Relaxed structures from a DFT study of interstitial H at the Si core of the Frank partial of vacancy type in SiC (P63mc)

They can include metastable forms and reference structures, such as a clean host or a free molecule. Learned potentials proposed many of the starting structures, and made any amorphous part.

The defect in the perfect supercell (C384HSi384, net moment 1 μB), relaxed in r2SCAN:
769
Lattice="15.992 -20.1532 0 15.992 20.1532 0 0 0 12.3107" pbc="T T T"
C 15.967 -18.25 0
Si 17.767 -17.638 0
C 17.767 -15.736 0
Si 15.99 -15.116 0
C 10.659 -13.228 0
C 15.989 -13.227 0
C 21.322 -13.226 0
Si 14.213 -12.596 0
Si 19.544 -12.596 0
C 8.882 -10.703 0
C 14.213 -10.702 0
C 19.544 -10.702 0
Si 10.659 -10.079 0
Si 15.99 -10.078 0
Si 21.321 -10.078 0
C 10.659 -8.19 0
C 15.99 -8.19 0
C 21.321 -8.19 0
Si 7.106 -7.56 0
Si 12.436 -7.559 0
Si 17.767 -7.559 0
Si 23.098 -7.559 0
C 7.107 -5.666 0
C 12.437 -5.664 0
C 17.767 -5.664 0
C 23.098 -5.664 0
Si 5.33 -5.044 0
Si 10.66 -5.041 0
Si 15.99 -5.04 0
Si 21.321 -5.04 0
Si 26.651 -5.041 0
C 5.332 -3.157 0
C 10.66 -3.152 0
C 15.99 -3.152 0
C 21.321 -3.152 0
C 26.651 -3.152 0
Si 3.555 -2.53 0
Si 8.883 -2.521 0
Si 14.213 -2.521 0
Si 19.544 -2.521 0
Si 24.874 -2.521 0
C 3.573 -0.642 0
C 8.884 -0.626 0
C 14.214 -0.626 0
C 19.544 -0.626 0
C 24.874 -0.626 0
C 30.202 -0.627 0
Si 0.001 -0.001 0
Si 5.338 -0.002 -0.001
Si 10.66 -0.002 0
Si 15.99 -0.002 0
Si 21.32 -0.002 0
Si 26.651 -0.002 0
H 1.776 0.647 0
C 5.331 1.887 0
C 10.66 1.886 0
C 15.99 1.886 0
C 21.32 1.886 0
C 26.65 1.887 0
Si 7.108 2.518 0
Si 12.437 2.518 0
Si 17.767 2.517 0
Si 23.097 2.517 0
Si 28.427 2.518 0
C 7.107 4.413 0
C 12.437 4.412 0
C 17.767 4.412 0
C 23.097 4.412 0
C 28.428 4.413 0
Si 5.331 5.039 0
Si 10.66 5.036 0
Si 15.99 5.036 0
Si 21.32 5.036 0
Si 26.651 5.036 0
C 10.66 6.925 0
C 15.99 6.924 0
C 21.321 6.925 0
Si 8.883 7.556 0
Si 14.213 7.555 0
Si 19.544 7.555 0
Si 24.874 7.556 0
C 14.213 9.45 0
C 19.544 9.45 0
C 8.883 9.451 0
Si 10.659 10.074 0
Si 15.99 10.073 0
Si 21.321 10.074 0
C 10.659 11.963 0
C 15.99 11.962 0
C 21.321 11.962 0
Si 12.436 12.594 0
Si 17.767 12.593 0
C 12.436 14.489 0
C 17.767 14.487 0
Si 15.989 15.11 0
C 15.989 16.998 0
Si 14.212 17.632 0
Si 15.095 -17.63 1.543
C 15.1 -15.737 1.54
Si 13.323 -15.115 1.539
Si 18.656 -15.116 1.539
C 13.324 -13.227 1.538
C 18.656 -13.227 1.539
Si 11.547 -12.597 1.538
Si 16.879 -12.596 1.538
C 11.548 -10.702 1.538
C 16.879 -10.702 1.538
C 22.209 -10.702 1.538
Si 13.324 -10.078 1.538
Si 18.655 -10.078 1.538
C 7.994 -8.191 1.539
C 13.325 -8.19 1.538
C 18.655 -8.19 1.538
C 23.986 -8.19 1.538
Si 9.771 -7.559 1.538
Si 15.102 -7.559 1.538
Si 20.432 -7.559 1.538
Si 25.763 -7.559 1.538
C 9.771 -5.665 1.538
C 15.102 -5.664 1.538
C 20.432 -5.664 1.538
C 25.763 -5.664 1.538
Si 7.995 -5.041 1.538
Si 13.325 -5.04 1.538
Si 18.655 -5.04 1.538
Si 23.986 -5.04 1.538
C 2.664 -3.155 1.539
C 7.995 -3.152 1.538
C 13.325 -3.152 1.538
C 18.655 -3.152 1.538
C 23.986 -3.152 1.538
C 29.316 -3.152 1.539
Si 6.218 -2.522 1.539
Si 11.548 -2.521 1.538
Si 16.879 -2.521 1.538
Si 22.209 -2.521 1.538
Si 27.539 -2.521 1.538
C 6.221 -0.626 1.54
C 11.549 -0.626 1.538
C 16.879 -0.626 1.538
C 22.209 -0.626 1.538
C 27.538 -0.626 1.539
Si 2.662 -0.001 1.536
Si 7.997 -0.002 1.539
Si 13.325 -0.002 1.538
Si 18.655 -0.002 1.538
Si 23.985 -0.002 1.538
Si 29.315 -0.002 1.539
C 7.996 1.887 1.539
C 13.325 1.886 1.538
C 18.655 1.886 1.538
C 23.985 1.886 1.538
C 29.313 1.887 1.54
Si 4.448 2.523 1.541
Si 9.772 2.518 1.538
Si 15.102 2.517 1.538
Si 20.432 2.517 1.538
Si 25.762 2.518 1.538
C 4.443 4.416 1.538
C 9.772 4.413 1.538
C 15.102 4.412 1.538
C 20.432 4.412 1.538
C 25.762 4.412 1.538
Si 7.995 5.037 1.539
Si 13.325 5.036 1.538
Si 18.655 5.036 1.538
Si 23.986 5.036 1.538
C 7.994 6.925 1.538
C 13.325 6.925 1.538
C 18.655 6.924 1.538
C 23.986 6.925 1.538
Si 6.218 7.557 1.539
Si 11.548 7.556 1.538
Si 16.878 7.555 1.538
Si 22.209 7.555 1.538
C 16.878 9.45 1.538
C 11.548 9.45 1.538
C 22.209 9.45 1.538
Si 7.994 10.075 1.538
Si 13.325 10.074 1.538
Si 18.655 10.073 1.538
Si 23.986 10.074 1.538
C 13.324 11.962 1.538
C 18.655 11.962 1.538
Si 15.101 12.593 1.538
Si 20.433 12.593 1.539
C 15.101 14.487 1.539
C 20.433 14.487 1.538
Si 13.324 15.112 1.538
Si 18.656 15.11 1.539
Si 16.877 17.623 1.541
C 0.876 -0.642 1.556
C 2.675 1.903 1.558
C 15.989 -18.266 3.078
Si 17.766 -17.63 3.085
C 17.765 -15.737 3.079
Si 15.989 -15.114 3.079
C 10.659 -13.228 3.077
C 15.99 -13.226 3.078
C 21.321 -13.227 3.078
Si 14.213 -12.596 3.077
Si 19.544 -12.596 3.077
C 8.882 -10.703 3.077
C 14.213 -10.702 3.077
C 19.544 -10.702 3.077
Si 10.659 -10.079 3.077
Si 15.99 -10.078 3.077
Si 21.321 -10.078 3.077
C 10.659 -8.19 3.077
C 15.99 -8.19 3.077
C 21.321 -8.19 3.077
Si 7.106 -7.559 3.077
Si 12.436 -7.559 3.077
Si 17.767 -7.559 3.077
Si 23.098 -7.559 3.077
C 7.106 -5.665 3.077
C 12.437 -5.664 3.077
C 17.767 -5.664 3.077
C 23.097 -5.664 3.077
Si 5.329 -5.041 3.077
Si 10.66 -5.041 3.077
Si 15.99 -5.04 3.077
Si 21.321 -5.04 3.077
Si 26.651 -5.041 3.077
C 5.329 -3.152 3.077
C 10.66 -3.152 3.077
C 15.99 -3.152 3.077
C 21.321 -3.152 3.077
C 26.651 -3.152 3.077
Si 3.552 -2.521 3.078
Si 8.883 -2.521 3.077
Si 14.213 -2.521 3.077
Si 19.544 -2.521 3.077
Si 24.874 -2.521 3.077
C 3.554 -0.627 3.08
C 8.884 -0.626 3.078
C 14.214 -0.626 3.077
C 19.544 -0.626 3.077
C 24.873 -0.626 3.077
C 30.202 -0.626 3.079
Si 5.33 -0.002 3.078
Si 10.661 -0.002 3.078
Si 15.99 -0.002 3.077
Si 21.32 -0.002 3.077
Si 26.65 -0.002 3.077
Si 31.978 -0.002 3.084
C 5.332 1.887 3.079
C 10.66 1.886 3.077
C 15.99 1.886 3.077
C 21.32 1.886 3.077
C 26.649 1.887 3.078
Si 7.108 2.518 3.078
Si 12.437 2.518 3.077
Si 17.767 2.517 3.077
Si 23.097 2.517 3.077
Si 28.426 2.518 3.078
C 7.106 4.413 3.078
C 12.437 4.412 3.077
C 17.767 4.412 3.077
C 23.097 4.412 3.077
C 28.427 4.413 3.078
Si 5.33 5.038 3.078
Si 10.66 5.036 3.077
Si 15.99 5.036 3.077
Si 21.32 5.036 3.077
Si 26.651 5.037 3.077
C 10.66 6.925 3.077
C 15.99 6.924 3.077
C 21.321 6.925 3.077
Si 8.883 7.556 3.077
Si 14.213 7.555 3.077
Si 19.544 7.555 3.077
Si 24.874 7.556 3.077
C 14.213 9.45 3.077
C 19.544 9.45 3.077
C 8.883 9.451 3.077
Si 10.659 10.074 3.077
Si 15.99 10.073 3.077
Si 21.321 10.074 3.077
C 10.659 11.963 3.077
C 15.99 11.962 3.077
C 21.321 11.962 3.078
Si 12.436 12.594 3.077
Si 17.767 12.593 3.078
C 12.436 14.488 3.077
C 17.767 14.487 3.078
Si 15.989 15.109 3.078
C 15.988 16.996 3.08
Si 14.212 17.631 3.078
Si 15.1 -17.634 4.617
C 15.1 -15.74 4.617
Si 13.324 -15.116 4.616
Si 18.655 -15.115 4.617
C 13.324 -13.228 4.616
C 18.656 -13.227 4.617
Si 11.547 -12.597 4.616
Si 16.879 -12.596 4.616
C 11.548 -10.702 4.616
C 16.879 -10.701 4.616
C 22.209 -10.702 4.616
Si 13.325 -10.078 4.616
Si 18.656 -10.078 4.616
C 7.994 -8.19 4.616
C 13.325 -8.19 4.616
C 18.655 -8.189 4.616
C 23.986 -8.19 4.616
Si 9.771 -7.559 4.616
Si 15.102 -7.559 4.616
Si 20.432 -7.559 4.616
Si 25.763 -7.559 4.616
C 9.771 -5.664 4.616
C 15.102 -5.664 4.616
C 20.432 -5.664 4.616
C 25.763 -5.664 4.616
Si 7.994 -5.041 4.616
Si 13.325 -5.04 4.616
Si 18.655 -5.04 4.616
Si 23.986 -5.04 4.616
C 2.663 -3.152 4.616
C 7.995 -3.152 4.616
C 13.325 -3.152 4.616
C 18.655 -3.152 4.616
C 23.986 -3.152 4.616
C 29.316 -3.152 4.617
Si 6.217 -2.521 4.616
Si 11.548 -2.521 4.616
Si 16.879 -2.521 4.616
Si 22.209 -2.521 4.616
Si 27.539 -2.521 4.616
C 0.886 -0.626 4.618
C 6.218 -0.626 4.617
C 11.549 -0.626 4.616
C 16.879 -0.626 4.616
C 22.209 -0.626 4.616
C 27.538 -0.626 4.617
Si 2.664 -0.002 4.616
Si 7.995 -0.002 4.616
Si 13.325 -0.002 4.616
Si 18.655 -0.002 4.616
Si 23.985 -0.002 4.616
Si 29.314 -0.002 4.617
C 2.663 1.887 4.619
C 7.996 1.887 4.617
C 13.325 1.886 4.616
C 18.655 1.886 4.616
C 23.985 1.886 4.616
C 29.315 1.887 4.617
Si 4.441 2.518 4.616
Si 9.772 2.518 4.616
Si 15.102 2.517 4.616
Si 20.432 2.517 4.616
Si 25.761 2.518 4.616
C 4.44 4.413 4.616
C 9.772 4.412 4.616
C 15.102 4.412 4.616
C 20.432 4.412 4.616
C 25.762 4.412 4.616
Si 7.995 5.036 4.616
Si 13.325 5.036 4.616
Si 18.655 5.036 4.616
Si 23.985 5.036 4.616
C 7.994 6.925 4.616
C 13.325 6.925 4.616
C 18.655 6.924 4.616
C 23.986 6.925 4.616
Si 6.218 7.557 4.616
Si 11.548 7.556 4.616
Si 16.878 7.555 4.616
Si 22.209 7.556 4.616
C 16.879 9.45 4.616
C 11.548 9.45 4.616
C 22.209 9.45 4.616
Si 7.994 10.075 4.616
Si 13.325 10.074 4.616
Si 18.655 10.074 4.616
Si 23.986 10.074 4.616
C 13.324 11.962 4.616
C 18.655 11.962 4.616
Si 15.101 12.593 4.616
Si 20.432 12.594 4.616
C 15.101 14.487 4.617
C 20.432 14.488 4.616
Si 13.324 15.112 4.616
Si 18.655 15.112 4.616
Si 16.878 17.631 4.617
C 15.989 -18.266 6.155
Si 17.766 -17.635 6.155
C 17.767 -15.74 6.155
Si 15.99 -15.116 6.155
C 10.659 -13.228 6.155
C 15.99 -13.227 6.155
C 21.321 -13.228 6.155
Si 14.213 -12.597 6.155
Si 19.544 -12.596 6.155
C 8.882 -10.703 6.155
C 14.213 -10.702 6.155
C 19.544 -10.701 6.155
Si 10.659 -10.079 6.155
Si 15.99 -10.078 6.155
Si 21.321 -10.078 6.155
C 10.659 -8.19 6.155
C 15.99 -8.189 6.155
C 21.321 -8.19 6.155
Si 7.106 -7.559 6.155
Si 12.436 -7.559 6.155
Si 17.767 -7.558 6.155
Si 23.098 -7.559 6.155
C 7.106 -5.664 6.155
C 12.436 -5.664 6.155
C 17.767 -5.664 6.155
C 23.097 -5.664 6.155
Si 5.329 -5.041 6.155
Si 10.66 -5.041 6.155
Si 15.99 -5.04 6.155
Si 21.321 -5.04 6.155
Si 26.651 -5.041 6.155
C 5.329 -3.152 6.155
C 10.66 -3.152 6.155
C 15.99 -3.152 6.155
C 21.32 -3.152 6.155
C 26.651 -3.152 6.155
Si 3.552 -2.521 6.155
Si 8.883 -2.521 6.155
Si 14.213 -2.521 6.155
Si 19.544 -2.521 6.155
Si 24.874 -2.521 6.155
C 3.552 -0.626 6.155
C 8.884 -0.626 6.155
C 14.214 -0.626 6.155
C 19.544 -0.626 6.155
C 24.873 -0.626 6.155
C 30.204 -0.626 6.155
Si 5.329 -0.002 6.155
Si 10.66 -0.002 6.155
Si 15.99 -0.002 6.155
Si 21.32 -0.002 6.155
Si 26.65 -0.002 6.155
C 5.329 1.887 6.155
C 10.661 1.886 6.155
C 15.99 1.886 6.155
C 21.32 1.886 6.155
C 26.65 1.887 6.155
Si 7.106 2.518 6.155
Si 12.437 2.518 6.155
Si 17.767 2.517 6.155
Si 23.097 2.518 6.155
Si 28.427 2.518 6.155
C 7.106 4.413 6.155
C 12.437 4.412 6.155
C 17.767 4.412 6.155
C 23.097 4.412 6.155
C 28.427 4.413 6.155
Si 5.329 5.037 6.155
Si 10.66 5.036 6.155
Si 15.99 5.036 6.155
Si 21.32 5.036 6.155
Si 26.651 5.037 6.155
C 10.66 6.925 6.155
C 15.99 6.924 6.155
C 21.32 6.924 6.155
Si 8.883 7.556 6.155
Si 14.213 7.555 6.155
Si 19.544 7.555 6.155
Si 24.874 7.556 6.155
C 14.213 9.45 6.155
C 19.544 9.45 6.155
C 8.883 9.451 6.155
Si 10.659 10.074 6.155
Si 15.99 10.073 6.155
Si 21.321 10.074 6.155
C 10.659 11.963 6.155
C 15.99 11.962 6.155
C 21.321 11.963 6.155
Si 12.436 12.594 6.155
Si 17.767 12.593 6.155
C 12.435 14.488 6.155
C 17.767 14.488 6.155
Si 15.989 15.111 6.155
C 15.989 17 6.155
Si 14.212 17.632 6.155
Si 15.989 20.151 6.155
Si 15.1 -17.634 7.693
C 15.101 -15.74 7.693
Si 13.324 -15.116 7.694
Si 18.655 -15.115 7.693
C 13.324 -13.228 7.694
C 18.656 -13.227 7.693
Si 11.547 -12.597 7.694
Si 16.879 -12.596 7.693
C 11.548 -10.702 7.694
C 16.879 -10.701 7.694
C 22.209 -10.702 7.694
Si 13.325 -10.078 7.694
Si 18.656 -10.078 7.694
C 7.994 -8.19 7.694
C 13.325 -8.19 7.694
C 18.655 -8.189 7.694
C 23.986 -8.19 7.694
Si 9.771 -7.559 7.694
Si 15.102 -7.559 7.694
Si 20.432 -7.559 7.694
Si 25.763 -7.559 7.694
C 9.771 -5.664 7.694
C 15.102 -5.664 7.694
C 20.432 -5.664 7.694
C 25.763 -5.664 7.694
Si 7.994 -5.041 7.694
Si 13.325 -5.04 7.694
Si 18.655 -5.04 7.694
Si 23.986 -5.04 7.694
C 2.663 -3.153 7.694
C 7.994 -3.152 7.694
C 13.325 -3.152 7.694
C 18.655 -3.152 7.694
C 23.986 -3.152 7.694
C 29.316 -3.153 7.693
Si 6.217 -2.521 7.694
Si 11.548 -2.521 7.694
Si 16.879 -2.521 7.694
Si 22.209 -2.521 7.694
Si 27.539 -2.521 7.694
C 0.886 -0.626 7.692
C 6.218 -0.626 7.693
C 11.549 -0.626 7.694
C 16.879 -0.626 7.694
C 22.209 -0.626 7.694
C 27.538 -0.626 7.693
Si 2.664 -0.002 7.693
Si 7.995 -0.002 7.693
Si 13.325 -0.002 7.694
Si 18.655 -0.002 7.694
Si 23.985 -0.002 7.694
Si 29.314 -0.002 7.693
C 2.663 1.887 7.691
C 7.996 1.887 7.693
C 13.325 1.886 7.694
C 18.655 1.886 7.694
C 23.985 1.886 7.694
C 29.315 1.887 7.693
Si 4.441 2.518 7.693
Si 9.772 2.518 7.693
Si 15.102 2.517 7.694
Si 20.432 2.517 7.694
Si 25.761 2.518 7.693
C 4.44 4.413 7.694
C 9.772 4.412 7.694
C 15.102 4.412 7.694
C 20.432 4.412 7.694
C 25.762 4.412 7.694
Si 7.995 5.036 7.694
Si 13.325 5.036 7.694
Si 18.655 5.036 7.694
Si 23.985 5.036 7.694
C 7.994 6.925 7.694
C 13.325 6.925 7.694
C 18.655 6.924 7.694
C 23.986 6.925 7.694
Si 6.218 7.557 7.693
Si 11.548 7.556 7.694
Si 16.878 7.555 7.694
Si 22.209 7.556 7.694
C 16.879 9.45 7.694
C 11.548 9.45 7.694
C 22.209 9.45 7.694
Si 7.994 10.075 7.694
Si 13.325 10.074 7.694
Si 18.655 10.074 7.694
Si 23.986 10.074 7.694
C 13.324 11.962 7.694
C 18.655 11.962 7.694
Si 15.101 12.592 7.693
Si 20.432 12.594 7.694
C 15.101 14.487 7.693
C 20.432 14.488 7.694
Si 13.324 15.112 7.693
Si 18.655 15.112 7.694
Si 16.878 17.631 7.693
C 15.989 -18.266 9.232
Si 17.766 -17.63 9.225
C 17.765 -15.737 9.231
Si 15.989 -15.114 9.231
C 10.659 -13.228 9.232
C 15.99 -13.226 9.232
C 21.321 -13.227 9.232
Si 14.213 -12.596 9.232
Si 19.544 -12.596 9.232
C 8.882 -10.703 9.232
C 14.213 -10.702 9.233
C 19.544 -10.702 9.232
Si 10.659 -10.079 9.232
Si 15.99 -10.078 9.233
Si 21.321 -10.078 9.232
C 10.659 -8.19 9.232
C 15.99 -8.19 9.233
C 21.321 -8.19 9.232
Si 7.106 -7.559 9.233
Si 12.436 -7.559 9.232
Si 17.767 -7.559 9.233
Si 23.098 -7.559 9.233
C 7.106 -5.665 9.233
C 12.437 -5.664 9.232
C 17.767 -5.664 9.233
C 23.097 -5.664 9.233
Si 5.329 -5.041 9.233
Si 10.66 -5.041 9.232
Si 15.99 -5.04 9.233
Si 21.321 -5.04 9.233
Si 26.651 -5.041 9.233
C 5.329 -3.152 9.233
C 10.66 -3.152 9.232
C 15.99 -3.152 9.233
C 21.321 -3.152 9.233
C 26.651 -3.152 9.233
Si 3.552 -2.521 9.232
Si 8.883 -2.521 9.232
Si 14.213 -2.521 9.233
Si 19.544 -2.521 9.233
Si 24.874 -2.521 9.233
C 3.554 -0.627 9.23
C 8.884 -0.626 9.232
C 14.214 -0.626 9.233
C 19.544 -0.626 9.233
C 24.874 -0.626 9.232
C 30.202 -0.626 9.231
Si 5.33 -0.002 9.232
Si 10.661 -0.002 9.232
Si 15.99 -0.002 9.233
Si 21.32 -0.002 9.233
Si 26.65 -0.002 9.232
Si 31.978 -0.002 9.226
C 5.332 1.887 9.231
C 10.66 1.886 9.232
C 15.99 1.886 9.233
C 21.32 1.886 9.233
C 26.649 1.887 9.232
Si 7.108 2.518 9.232
Si 12.437 2.518 9.232
Si 17.767 2.517 9.233
Si 23.097 2.517 9.233
Si 28.426 2.518 9.232
C 7.107 4.413 9.232
C 12.437 4.412 9.232
C 17.767 4.412 9.233
C 23.097 4.412 9.233
C 28.427 4.413 9.232
Si 5.33 5.038 9.232
Si 10.66 5.036 9.232
Si 15.99 5.036 9.233
Si 21.32 5.036 9.233
Si 26.651 5.037 9.232
C 10.66 6.925 9.232
C 15.99 6.924 9.233
C 21.321 6.925 9.232
Si 8.883 7.556 9.232
Si 14.213 7.555 9.233
Si 19.544 7.555 9.232
Si 24.874 7.556 9.232
C 14.213 9.45 9.233
C 19.544 9.45 9.232
C 8.883 9.451 9.232
Si 10.659 10.074 9.233
Si 15.99 10.073 9.232
Si 21.321 10.074 9.232
C 10.659 11.963 9.233
C 15.99 11.962 9.232
C 21.321 11.962 9.232
Si 12.436 12.594 9.233
Si 17.767 12.593 9.232
C 12.436 14.488 9.232
C 17.767 14.487 9.232
Si 15.989 15.109 9.231
C 15.988 16.996 9.23
Si 14.212 17.631 9.232
Si 15.095 -17.63 10.767
C 15.1 -15.737 10.769
Si 13.323 -15.115 10.771
Si 18.656 -15.116 10.771
C 13.324 -13.227 10.771
C 18.656 -13.227 10.771
Si 11.547 -12.597 10.771
Si 16.879 -12.596 10.771
C 11.548 -10.702 10.771
C 16.879 -10.702 10.771
C 22.209 -10.702 10.771
Si 13.325 -10.078 10.771
Si 18.655 -10.078 10.771
C 7.994 -8.191 10.771
C 13.325 -8.19 10.771
C 18.655 -8.19 10.771
C 23.986 -8.19 10.771
Si 9.771 -7.559 10.771
Si 15.102 -7.559 10.771
Si 20.432 -7.559 10.771
Si 25.763 -7.559 10.771
C 9.771 -5.665 10.771
C 15.102 -5.664 10.771
C 20.432 -5.664 10.771
C 25.763 -5.664 10.771
Si 7.995 -5.041 10.771
Si 13.325 -5.04 10.771
Si 18.655 -5.04 10.771
Si 23.986 -5.04 10.771
C 2.664 -3.155 10.771
C 7.995 -3.152 10.771
C 13.325 -3.152 10.771
C 18.655 -3.152 10.771
C 23.986 -3.152 10.771
C 29.316 -3.152 10.771
Si 6.218 -2.522 10.771
Si 11.548 -2.521 10.771
Si 16.879 -2.521 10.771
Si 22.209 -2.521 10.771
Si 27.539 -2.521 10.771
C 0.876 -0.642 10.754
C 6.221 -0.626 10.77
C 11.549 -0.626 10.771
C 16.879 -0.626 10.771
C 22.209 -0.626 10.771
C 27.538 -0.626 10.771
Si 2.662 -0.001 10.774
Si 7.997 -0.002 10.771
Si 13.325 -0.002 10.771
Si 18.655 -0.002 10.771
Si 23.985 -0.002 10.771
Si 29.315 -0.002 10.771
C 2.675 1.903 10.752
C 7.996 1.887 10.771
C 13.325 1.886 10.771
C 18.655 1.886 10.771
C 23.985 1.886 10.771
C 29.313 1.887 10.77
Si 4.448 2.523 10.768
Si 9.772 2.518 10.771
Si 15.102 2.517 10.771
Si 20.432 2.517 10.771
Si 25.762 2.518 10.771
C 4.443 4.416 10.772
C 9.772 4.413 10.771
C 15.102 4.412 10.771
C 20.432 4.412 10.771
C 25.762 4.412 10.771
Si 7.995 5.037 10.771
Si 13.325 5.036 10.771
Si 18.655 5.036 10.771
Si 23.986 5.036 10.771
C 7.994 6.925 10.771
C 13.325 6.925 10.771
C 18.655 6.924 10.771
C 23.986 6.925 10.771
Si 6.218 7.557 10.771
Si 11.548 7.556 10.771
Si 16.878 7.555 10.771
Si 22.209 7.555 10.771
C 16.878 9.45 10.771
C 11.548 9.45 10.771
C 22.209 9.45 10.771
Si 7.994 10.075 10.771
Si 13.325 10.074 10.771
Si 18.655 10.073 10.771
Si 23.986 10.074 10.771
C 13.324 11.962 10.771
C 18.655 11.962 10.771
Si 15.101 12.593 10.771
Si 20.433 12.593 10.771
C 15.101 14.487 10.771
C 20.433 14.487 10.771
Si 13.324 15.112 10.771
Si 18.656 15.11 10.771
Si 16.877 17.623 10.769
